Relaxed structures: CaYPd6

One point defect at a time was put into CaYPd6: Y vacancy; Pd vacancy (next to 8 Pd and 4 Y); Pd vacancy (next to 2 Ca, 8 Pd and 2 Y). The perfect cell has 32 atoms. Its lattice was held, and the atoms relaxed.

A neutral Y vacancy in CaYPd6 (P4/mmm), 32-atom cell, relaxed in r2SCAN:
{"group": "I4/mmm", "cell": {"a": 8.183, "c": 16.406}, "sites": [["Ca", "4d", 0, 0.5, 0.25], ["Ca", "4e", 0, 0, 0.2496], ["Pd", "8f", 0.25, 0.25, 0.25], ["Pd", "8h", 0.2433, 0.2433, 0], ["Pd", "16n", 0, 0.2438, 0.1203], ["Pd", "16n", 0, 0.2504, 0.3765], ["Y", "2b", 0, 0, 0.5], ["Y", "4c", 0, 0.5, 0]]}

A neutral Y vacancy in CaYPd6 (P4/mmm), 32-atom cell, relaxed in PBEsol:
{"group": "I4/mmm", "cell": {"a": 8.099, "c": 16.253}, "sites": [["Ca", "4d", 0, 0.5, 0.25], ["Ca", "4e", 0, 0, 0.2498], ["Pd", "8f", 0.25, 0.25, 0.25], ["Pd", "8h", 0.2424, 0.2424, 0], ["Pd", "16n", 0, 0.2425, 0.1201], ["Pd", "16n", 0, 0.2505, 0.3763], ["Y", "2b", 0, 0, 0.5], ["Y", "4c", 0, 0.5, 0]]}

A neutral Pd vacancy (next to 8 Pd and 4 Y) in CaYPd6 (P4/mmm), 32-atom cell, relaxed in r2SCAN:
{"group": "I4/mmm", "cell": {"a": 8.183, "c": 16.406}, "sites": [["Ca", "8f", 0.25, 0.25, 0.25], ["Pd", "2a", 0, 0, 0], ["Pd", "4c", 0, 0.5, 0], ["Pd", "4d", 0, 0.5, 0.25], ["Pd", "4e", 0, 0, 0.2492], ["Pd", "16n", 0, 0.2474, 0.3756], ["Pd", "16n", 0, 0.2509, 0.1223], ["Y", "8h", 0.2448, 0.2448, 0.5]]}

A neutral Pd vacancy (next to 8 Pd and 4 Y) in CaYPd6 (P4/mmm), 32-atom cell, relaxed in PBEsol:
{"group": "I4/mmm", "cell": {"a": 8.099, "c": 16.253}, "sites": [["Ca", "8f", 0.25, 0.25, 0.25], ["Pd", "2a", 0, 0, 0], ["Pd", "4c", 0, 0.5, 0], ["Pd", "4d", 0, 0.5, 0.25], ["Pd", "4e", 0, 0, 0.2484], ["Pd", "16n", 0, 0.2478, 0.3747], ["Pd", "16n", 0, 0.2509, 0.1222], ["Y", "8h", 0.2435, 0.2435, 0.5]]}

A neutral Pd vacancy (next to 2 Ca, 8 Pd and 2 Y) in CaYPd6 (P4/mmm), 32-atom cell, relaxed in r2SCAN:
{"group": "Imm2", "cell": {"a": 8.183, "b": 8.183, "c": 16.406}, "sites": [["Ca", "4c", 0.2373, 0, 0.2555], ["Ca", "4c", 0.2455, 0, 0.7483], ["Pd", "2a", 0, 0, 0.1254], ["Pd", "2a", 0, 0, 0.6209], ["Pd", "2a", 0, 0, 0.8767], ["Pd", "2b", 0, 0.5, 0.1199], ["Pd", "2b", 0, 0.5, 0.3764], ["Pd", "2b", 0, 0.5, 0.6278], ["Pd", "2b", 0, 0.5, 0.8757], ["Pd", "4d", 0, 0.2519, 0.4995], ["Pd", "4d", 0, 0.2522, 0.9996], ["Pd", "4d", 0, 0.2549, 0.7505], ["Pd", "4d", 0, 0.2592, 0.2491], ["Pd", "8e", 0.249, 0.2546, 0.3764], ["Pd", "8e", 0.2494, 0.2502, 0.6237], ["Y", "4c", 0.2449, 0, 0.4963], ["Y", "4c", 0.249, 0, 0.0018]]}

A neutral Pd vacancy (next to 2 Ca, 8 Pd and 2 Y) in CaYPd6 (P4/mmm), 32-atom cell, relaxed in PBEsol:
{"group": "Imm2", "cell": {"a": 8.099, "b": 8.099, "c": 16.253}, "sites": [["Ca", "4c", 0.2357, 0.5, 0.256], ["Ca", "4c", 0.2456, 0.5, 0.7483], ["Pd", "2a", 0, 0, 0.1195], ["Pd", "2a", 0, 0, 0.3762], ["Pd", "2a", 0, 0, 0.6288], ["Pd", "2a", 0, 0, 0.8754], ["Pd", "2b", 0, 0.5, 0.1252], ["Pd", "2b", 0, 0.5, 0.6217], ["Pd", "2b", 0, 0.5, 0.8763], ["Pd", "4d", 0, 0.2397, 0.2486], ["Pd", "4d", 0, 0.2447, 0.7507], ["Pd", "4d", 0, 0.247, 0.5001], ["Pd", "4d", 0, 0.2472, 0.9993], ["Pd", "8e", 0.2488, 0.2449, 0.3761], ["Pd", "8e", 0.2496, 0.2498, 0.624], ["Y", "4c", 0.2434, 0.5, 0.4958], ["Y", "4c", 0.2489, 0.5, 0.0017]]}
